Relaxed structures: Fm-3m SnTe(100) on 6H SiC(10-10)

5 cells of SnTe(100) on 2 of SiC(10-10), with [001] along [1-210]; the film is strained by −3.0% and −4.8% in the plane and +0.1% along its normal. The learned potential PET-MAD placed the film on the substrate, for up to three pairs of terminations. DFT then relaxed up to 6 Å on each side of the interface, with the rest of the substrate held and the rest of the film rigid, and the same atoms of each slab alone.

The interface (84 C, 84 Si, 35 Sn and 35 Te atoms), relaxed in r2SCAN+rVV10:
238
Lattice="-6.1485 0 0 -3.0743 -15.0858 0 0 0 53.76" pbc="T T F"
Si -7.686 -14.983 7.125
Si -4.612 -14.983 7.125
C -7.684 -13.273 7.054
C -4.61 -13.273 7.054
Si -6.148 -12.534 7.696
Si -3.074 -12.534 7.696
C -6.148 -0.744 7.707
C -3.074 -0.744 7.707
Si -6.15 -2.596 7.805
Si -3.076 -2.596 7.805
C -6.151 -10.738 7.93
C -3.076 -10.738 7.93
Si -7.688 -9.983 8.543
Si -4.613 -9.983 8.543
C -4.612 -3.194 8.676
C -1.538 -3.194 8.676
C -7.689 -8.182 8.797
C -4.614 -8.182 8.797
Si -4.614 -5.052 8.817
Si -1.54 -5.052 8.817
Si -6.151 -7.586 9.515
Si -3.077 -7.586 9.515
Si -6.148 -15.056 9.589
Si -3.073 -15.056 9.589
C -6.147 -13.207 9.578
C -3.073 -13.207 9.578
C -6.151 -5.668 9.589
C -3.077 -5.668 9.589
Si -7.684 -12.552 10.434
Si -4.61 -12.552 10.434
C -4.611 -0.653 10.43
C -1.536 -0.653 10.43
C -7.685 -10.683 10.459
C -4.611 -10.683 10.459
Si -4.612 -2.52 10.475
Si -1.538 -2.52 10.475
Si -6.149 -10.056 11.318
Si -3.074 -10.056 11.318
C -6.149 -3.154 11.336
C -3.075 -3.154 11.336
C -6.149 -8.164 11.363
C -3.075 -8.164 11.363
Si -6.15 -5.039 11.382
Si -3.076 -5.039 11.382
Si -7.685 -15.067 12.233
Si -4.611 -15.067 12.233
C -7.685 -13.194 12.23
C -4.611 -13.194 12.23
Si -7.687 -7.566 12.223
Si -4.612 -7.566 12.223
C -4.613 -5.655 12.231
C -1.539 -5.655 12.231
Si -6.149 -12.566 13.116
Si -3.074 -12.566 13.116
C -6.148 -10.681 13.116
C -3.074 -10.681 13.116
Si -6.148 -2.512 13.116
Si -3.074 -2.512 13.116
C -6.148 -0.627 13.116
C -3.074 -0.627 13.116
Si -7.686 -10.055 14.003
Si -4.611 -10.055 14.003
C -7.686 -8.17 14.003
C -4.611 -8.17 14.003
Si -4.611 -5.024 14.003
Si -1.537 -5.024 14.003
C -4.611 -3.138 14.003
C -1.537 -3.138 14.003
Si -6.148 -15.082 14.89
Si -3.074 -15.082 14.89
C -6.149 -13.191 14.89
C -3.074 -13.191 14.89
Si -6.148 -7.539 14.89
Si -3.074 -7.539 14.89
C -6.148 -5.648 14.89
C -3.074 -5.648 14.89
Si -7.686 -12.566 15.778
Si -4.611 -12.566 15.778
C -7.686 -10.681 15.778
C -4.611 -10.681 15.778
Si -4.611 -2.512 15.778
Si -1.537 -2.512 15.778
C -4.611 -0.627 15.778
C -1.537 -0.627 15.778
Si -6.148 -10.055 16.665
Si -3.074 -10.055 16.665
C -6.148 -8.17 16.665
C -3.074 -8.17 16.665
Si -6.148 -5.024 16.665
Si -3.074 -5.024 16.665
C -6.148 -3.138 16.665
C -3.074 -3.138 16.665
Si -7.686 -15.082 17.553
Si -4.611 -15.082 17.553
C -7.686 -13.191 17.553
C -4.611 -13.191 17.553
Si -4.611 -7.539 17.553
Si -1.537 -7.539 17.553
C -4.611 -5.648 17.553
C -1.537 -5.648 17.553
Si -6.149 -12.566 18.44
Si -3.074 -12.566 18.44
C -6.148 -10.681 18.44
C -3.074 -10.681 18.44
Si -6.148 -2.512 18.44
Si -3.074 -2.512 18.44
C -6.148 -0.627 18.44
C -3.074 -0.627 18.44
Si -7.686 -10.055 19.328
Si -4.611 -10.055 19.328
C -7.686 -8.17 19.328
C -4.611 -8.17 19.328
Si -4.611 -5.024 19.328
Si -1.537 -5.024 19.328
C -4.611 -3.138 19.328
C -1.537 -3.138 19.328
C -6.156 -13.198 20.201
C -3.082 -13.195 20.204
Si -6.146 -7.538 20.214
Si -3.072 -7.54 20.212
C -6.146 -5.642 20.232
C -3.073 -5.646 20.232
Si -3.081 -0.005 20.206
Si -0.008 -0.003 20.21
Si -7.689 -12.573 21.069
Si -4.624 -12.571 21.069
C -7.685 -10.689 21.105
C -4.614 -10.687 21.109
Si -4.614 -2.515 21.116
Si -1.546 -2.515 21.121
C -4.62 -0.633 21.094
C -1.546 -0.633 21.094
Si -6.154 -10.069 21.996
Si -3.071 -10.072 21.986
C -6.137 -8.182 21.994
C -3.063 -8.186 21.994
Si -6.137 -5.015 22.016
Si -3.068 -5.017 22.014
C -6.152 -3.119 22.034
C -3.083 -3.13 22.033
C -7.692 -13.204 22.824
C -4.641 -13.203 22.824
Si -7.67 -7.55 22.87
Si -4.598 -7.549 22.872
C -4.599 -5.653 22.912
C -1.522 -5.653 22.899
Si -4.598 -0.004 22.864
Si -1.588 -0.007 22.864
Si -3.092 -12.612 23.638
C -6.17 -0.588 23.738
Si -6.17 -12.613 23.772
C -6.162 -10.719 23.788
C -3.073 -10.75 23.792
Si -6.142 -2.484 23.841
Si -3.115 -2.463 23.836
C -3.097 -0.597 23.785
Si -4.615 -10.117 24.629
C -7.67 -8.218 24.641
C -4.573 -8.236 24.644
C -1.554 -3.144 24.649
Si -7.692 -10.107 24.7
Si -4.579 -5.002 24.703
Si -1.526 -5.032 24.687
C -4.634 -3.123 24.736
Si -6.115 -7.603 25.504
Si -3.044 -7.522 25.468
C -6.12 -5.714 25.513
C -3.042 -5.661 25.547
Te -3.154 -14.39 25.57
Sn -6.193 -14.406 25.794
Te -1.637 -2.386 26.693
Te -4.673 -11.246 26.94
Sn -4.757 -2.413 26.924
Sn -7.862 -10.995 27.3
Te -5.952 -5.322 27.672
Sn -2.83 -5.049 27.755
Te -2.92 -8.179 27.899
Sn -5.901 -8.557 27.962
Sn -5.602 -14.396 29.594
Sn -8.215 -11.402 30.565
Te -8.294 -14.398 30.757
Te -5.194 -11.613 30.928
Sn -5.329 -8.5 30.925
Sn -2.243 -5.267 30.928
Sn -5.225 -2.311 30.938
Te -2.109 -2.167 30.866
Te -5.209 -5.392 31.032
Te -2.113 -8.38 31.168
Sn -8.235 -14.419 34.058
Te -5.161 -14.419 34.058
Te -8.235 -11.402 34.058
Sn -5.161 -11.402 34.058
Te -5.161 -8.385 34.058
Sn -2.087 -8.385 34.058
Sn -5.161 -5.368 34.058
Te -2.087 -5.368 34.058
Te -5.161 -2.351 34.058
Sn -2.087 -2.351 34.058
Te -8.235 -14.419 37.229
Sn -5.161 -14.419 37.229
Sn -8.235 -11.402 37.229
Te -5.161 -11.402 37.229
Sn -5.161 -8.385 37.229
Te -2.087 -8.385 37.229
Te -5.161 -5.368 37.229
Sn -2.087 -5.368 37.229
Sn -5.161 -2.351 37.229
Te -2.087 -2.351 37.229
Sn -8.235 -14.419 40.401
Te -5.161 -14.419 40.401
Te -8.235 -11.402 40.401
Sn -5.161 -11.402 40.401
Te -5.161 -8.385 40.401
Sn -2.087 -8.385 40.401
Sn -5.161 -5.368 40.401
Te -2.087 -5.368 40.401
Te -5.161 -2.351 40.401
Sn -2.087 -2.351 40.401
Te -8.224 -14.433 43.603
Te -5.15 -11.416 43.603
Te -2.076 -8.399 43.603
Te -5.15 -5.382 43.603
Te -2.076 -2.365 43.603
Sn -5.154 -14.429 43.676
Sn -8.228 -11.412 43.676
Sn -5.154 -8.395 43.676
Sn -2.08 -5.378 43.676
Sn -5.154 -2.36 43.676
Sn -8.247 -14.402 46.594
Sn -5.173 -11.385 46.594
Sn -2.099 -8.368 46.594
Sn -5.173 -5.351 46.594
Sn -2.099 -2.333 46.594
Te -5.173 -14.409 46.758
Te -8.247 -11.391 46.758
Te -5.173 -8.374 46.758
Te -2.099 -5.357 46.758
Te -5.173 -2.34 46.758

The strained slab of Fm-3m SnTe(100) alone (35 Sn and 35 Te atoms), relaxed in r2SCAN+rVV10:
70
Lattice="-6.1485 0 0 -3.0743 -15.0858 0 0 0 33.6" pbc="T T F"
Te -5.204 -14.419 7.273
Te -8.276 -11.401 7.271
Te -5.203 -8.384 7.272
Te -2.129 -5.367 7.274
Te -5.205 -2.348 7.274
Sn -8.276 -14.41 7.434
Sn -5.2 -11.395 7.433
Sn -2.128 -8.377 7.434
Sn -5.204 -5.36 7.435
Sn -2.13 -2.343 7.433
Te -8.274 -14.425 10.431
Sn -5.203 -14.42 10.356
Sn -8.28 -11.401 10.357
Te -5.202 -11.406 10.431
Sn -5.206 -8.388 10.357
Te -2.128 -8.39 10.431
Te -5.201 -5.377 10.431
Sn -2.131 -5.37 10.357
Sn -5.205 -2.352 10.357
Te -2.128 -2.355 10.431
Sn -8.278 -14.418 13.628
Te -5.204 -14.418 13.628
Te -8.278 -11.401 13.628
Sn -5.204 -11.401 13.628
Te -5.204 -8.383 13.628
Sn -2.129 -8.383 13.628
Sn -5.204 -5.366 13.628
Te -2.129 -5.366 13.628
Te -5.204 -2.349 13.628
Sn -2.129 -2.349 13.628
Te -8.278 -14.418 16.8
Sn -5.204 -14.418 16.8
Sn -8.278 -11.401 16.8
Te -5.204 -11.401 16.8
Sn -5.204 -8.383 16.8
Te -2.129 -8.383 16.8
Te -5.204 -5.366 16.8
Sn -2.129 -5.366 16.8
Sn -5.204 -2.349 16.8
Te -2.129 -2.349 16.8
Sn -8.278 -14.418 19.971
Te -5.204 -14.418 19.971
Te -8.278 -11.401 19.971
Sn -5.204 -11.401 19.971
Te -5.204 -8.383 19.971
Sn -2.129 -8.383 19.971
Sn -5.204 -5.366 19.971
Te -2.129 -5.366 19.971
Te -5.204 -2.349 19.971
Sn -2.129 -2.349 19.971
Te -8.267 -14.432 23.174
Sn -5.197 -14.428 23.247
Sn -8.271 -11.41 23.247
Te -5.193 -11.415 23.174
Sn -5.197 -8.393 23.247
Te -2.119 -8.398 23.174
Te -5.193 -5.38 23.174
Sn -2.122 -5.376 23.247
Sn -5.197 -2.359 23.247
Te -2.119 -2.363 23.174
Sn -8.29 -14.401 26.165
Sn -5.216 -11.384 26.165
Sn -2.142 -8.366 26.165
Sn -5.216 -5.349 26.165
Sn -2.142 -2.332 26.165
Te -5.216 -14.407 26.329
Te -8.29 -11.39 26.329
Te -5.216 -8.373 26.329
Te -2.142 -5.356 26.329
Te -5.216 -2.338 26.329

The interface (84 C, 84 Si, 35 Sn and 35 Te atoms), relaxed in r2SCAN+rVV10:
238
Lattice="-6.1485 0 0 -3.0743 -15.0858 0 0 0 53.76" pbc="T T F"
Si -7.685 -10.041 7.201
Si -4.61 -10.041 7.201
C -4.612 -3.165 7.224
C -1.537 -3.165 7.224
C -7.689 -8.257 7.341
C -4.615 -8.257 7.341
Si -4.616 -4.886 7.47
Si -1.542 -4.886 7.47
Si -6.152 -7.607 8.023
Si -3.078 -7.607 8.023
C -6.153 -5.708 8.057
C -3.079 -5.708 8.057
C -6.148 -13.239 8.236
C -3.074 -13.239 8.236
Si -6.15 -14.954 8.361
Si -3.076 -14.954 8.361
Si -7.685 -12.57 8.935
Si -4.611 -12.57 8.935
Si -4.612 -2.55 8.933
Si -1.538 -2.55 8.933
C -7.684 -10.707 9.004
C -4.61 -10.707 9.004
C -4.612 -0.673 8.963
C -1.538 -0.673 8.963
Si -6.147 -10.055 9.869
Si -3.073 -10.055 9.869
C -6.15 -8.174 9.88
C -3.076 -8.174 9.88
Si -6.15 -5.021 9.896
Si -3.076 -5.021 9.896
C -6.149 -3.142 9.874
C -3.075 -3.142 9.874
Si -7.686 -15.053 10.793
Si -4.612 -15.053 10.793
C -7.686 -13.183 10.783
C -4.612 -13.183 10.783
Si -7.688 -7.559 10.751
Si -4.613 -7.559 10.751
C -4.612 -5.658 10.754
C -1.538 -5.658 10.754
Si -6.149 -12.563 11.646
Si -3.075 -12.563 11.646
Si -6.149 -2.519 11.644
Si -3.075 -2.519 11.644
C -6.149 -0.635 11.643
C -3.075 -0.635 11.643
C -6.148 -10.677 11.653
C -3.074 -10.677 11.653
Si -7.686 -10.055 12.536
Si -4.611 -10.055 12.536
C -7.686 -8.17 12.536
C -4.611 -8.17 12.536
Si -4.611 -5.024 12.536
Si -1.537 -5.024 12.536
C -4.611 -3.138 12.536
C -1.537 -3.138 12.536
Si -6.148 -15.082 13.423
Si -3.074 -15.082 13.423
C -6.149 -13.191 13.423
C -3.074 -13.191 13.423
Si -6.148 -7.539 13.423
Si -3.074 -7.539 13.423
C -6.148 -5.648 13.423
C -3.074 -5.648 13.423
Si -7.686 -12.566 14.311
Si -4.611 -12.566 14.311
C -7.686 -10.681 14.311
C -4.611 -10.681 14.311
Si -4.611 -2.512 14.311
Si -1.537 -2.512 14.311
C -4.611 -0.627 14.311
C -1.537 -0.627 14.311
Si -6.148 -10.055 15.198
Si -3.074 -10.055 15.198
C -6.148 -8.17 15.198
C -3.074 -8.17 15.198
Si -6.148 -5.024 15.198
Si -3.074 -5.024 15.198
C -6.148 -3.138 15.198
C -3.074 -3.138 15.198
Si -7.686 -15.082 16.086
Si -4.611 -15.082 16.086
C -7.686 -13.191 16.086
C -4.611 -13.191 16.086
Si -4.611 -7.539 16.086
Si -1.537 -7.539 16.086
C -4.611 -5.648 16.086
C -1.537 -5.648 16.086
Si -6.149 -12.566 16.973
Si -3.074 -12.566 16.973
C -6.148 -10.681 16.973
C -3.074 -10.681 16.973
Si -6.148 -2.512 16.973
Si -3.074 -2.512 16.973
C -6.148 -0.627 16.973
C -3.074 -0.627 16.973
Si -7.686 -10.055 17.861
Si -4.611 -10.055 17.861
C -7.686 -8.17 17.861
C -4.611 -8.17 17.861
Si -4.611 -5.024 17.861
Si -1.537 -5.024 17.861
C -4.611 -3.138 17.861
C -1.537 -3.138 17.861
Si -6.148 -15.082 18.748
Si -3.074 -15.082 18.748
C -6.149 -13.191 18.748
C -3.074 -13.191 18.748
Si -6.148 -7.539 18.748
Si -3.074 -7.539 18.748
C -6.148 -5.648 18.748
C -3.074 -5.648 18.748
Si -7.686 -12.566 19.636
Si -4.611 -12.566 19.636
C -7.686 -10.681 19.636
C -4.611 -10.681 19.636
Si -4.611 -2.512 19.636
Si -1.537 -2.512 19.636
C -4.611 -0.627 19.636
C -1.537 -0.627 19.636
Si -6.149 -10.058 20.497
Si -3.071 -10.052 20.5
C -6.152 -8.175 20.502
C -3.072 -8.169 20.505
Si -6.16 -5.023 20.53
Si -3.071 -5.016 20.53
C -6.151 -3.134 20.523
C -3.074 -3.126 20.546
C -7.677 -13.206 21.431
C -4.6 -13.204 21.434
Si -4.617 -7.521 21.353
Si -1.532 -7.513 21.366
C -4.614 -5.644 21.382
C -1.546 -5.637 21.448
Si -4.605 -0.013 21.433
Si -1.531 -0.011 21.435
Si -6.137 -12.578 22.309
Si -3.061 -12.559 22.306
C -6.144 -10.707 22.255
C -3.061 -10.687 22.26
Si -6.148 -2.538 22.295
Si -3.074 -2.53 22.342
C -6.143 -0.63 22.353
C -3.066 -0.631 22.361
Si -4.614 -10.053 23.096
Si -7.662 -10.042 23.109
C -7.665 -8.193 23.109
C -4.629 -8.206 23.092
Si -4.646 -5.097 23.188
C -4.613 -3.192 23.199
C -1.537 -3.189 23.21
Si -1.517 -5.094 23.318
Si -3.08 -7.605 23.859
Si -6.139 -7.562 24.035
Si -9.182 -15.015 24.147
C -6.127 -13.154 24.148
C -3.046 -13.123 24.142
C -3.126 -5.791 24.056
C -6.114 -5.73 24.08
Si -6.159 -15.075 24.164
C -4.624 -10.582 24.848
C -7.626 -10.555 24.885
Si -4.93 -2.467 24.898
Si -1.212 -2.489 24.894
Si -7.649 -12.409 24.951
Si -4.59 -12.42 24.994
C -4.612 -0.624 25.029
C -1.508 -0.624 24.979
Te -3.077 -9.62 25.872
Sn -6.093 -9.404 26.07
Sn -4.242 -5.863 26.105
Te -3.045 -3.301 26.595
Te -1.445 -0.341 27.163
Sn -4.562 -0.506 27.357
Te -7.587 -12.684 27.481
Sn -4.505 -12.572 27.651
Te -1.879 -6.87 27.73
Sn -6.407 -4.579 27.709
Sn -5.99 -10.056 29.492
Sn -2.949 -7.089 30.547
Sn -6.135 -4.231 30.622
Sn -3.483 -13.095 30.666
Te -3.213 -10.124 30.713
Sn -3.374 -0.977 30.711
Te -0.232 -1.132 30.839
Te -6.163 -7.286 30.937
Te -3.162 -4.096 30.859
Te -6.438 -13.03 30.987
Sn -6.332 -13.185 33.903
Te -3.258 -13.185 33.903
Te -6.332 -10.168 33.903
Sn -3.258 -10.168 33.903
Sn -6.332 -7.151 33.903
Te -3.258 -7.151 33.903
Te -6.332 -4.134 33.903
Sn -3.258 -4.134 33.903
Sn -6.332 -1.117 33.903
Te -3.258 -1.117 33.903
Te -6.332 -13.185 37.075
Sn -3.258 -13.185 37.075
Sn -6.332 -10.168 37.075
Te -3.258 -10.168 37.075
Te -6.332 -7.151 37.075
Sn -3.258 -7.151 37.075
Sn -6.332 -4.134 37.075
Te -3.258 -4.134 37.075
Te -6.332 -1.117 37.075
Sn -3.258 -1.117 37.075
Sn -6.332 -13.185 40.246
Te -3.258 -13.185 40.246
Te -6.332 -10.168 40.246
Sn -3.258 -10.168 40.246
Sn -6.332 -7.151 40.246
Te -3.258 -7.151 40.246
Te -6.332 -4.134 40.246
Sn -3.258 -4.134 40.246
Sn -6.332 -1.117 40.246
Te -3.258 -1.117 40.246
Te -6.321 -13.199 43.449
Te -3.247 -10.182 43.449
Te -6.321 -7.165 43.449
Te -3.247 -4.148 43.449
Te -6.321 -1.131 43.449
Sn -3.251 -13.195 43.522
Sn -6.325 -10.178 43.522
Sn -3.251 -7.161 43.522
Sn -6.325 -4.144 43.522
Sn -3.251 -1.126 43.522
Sn -6.344 -13.168 46.44
Sn -3.27 -10.151 46.44
Sn -6.344 -7.134 46.44
Sn -3.27 -4.117 46.44
Sn -6.344 -1.099 46.44
Te -3.27 -13.175 46.604
Te -6.345 -10.157 46.604
Te -3.27 -7.14 46.604
Te -6.345 -4.123 46.604
Te -3.27 -1.106 46.604
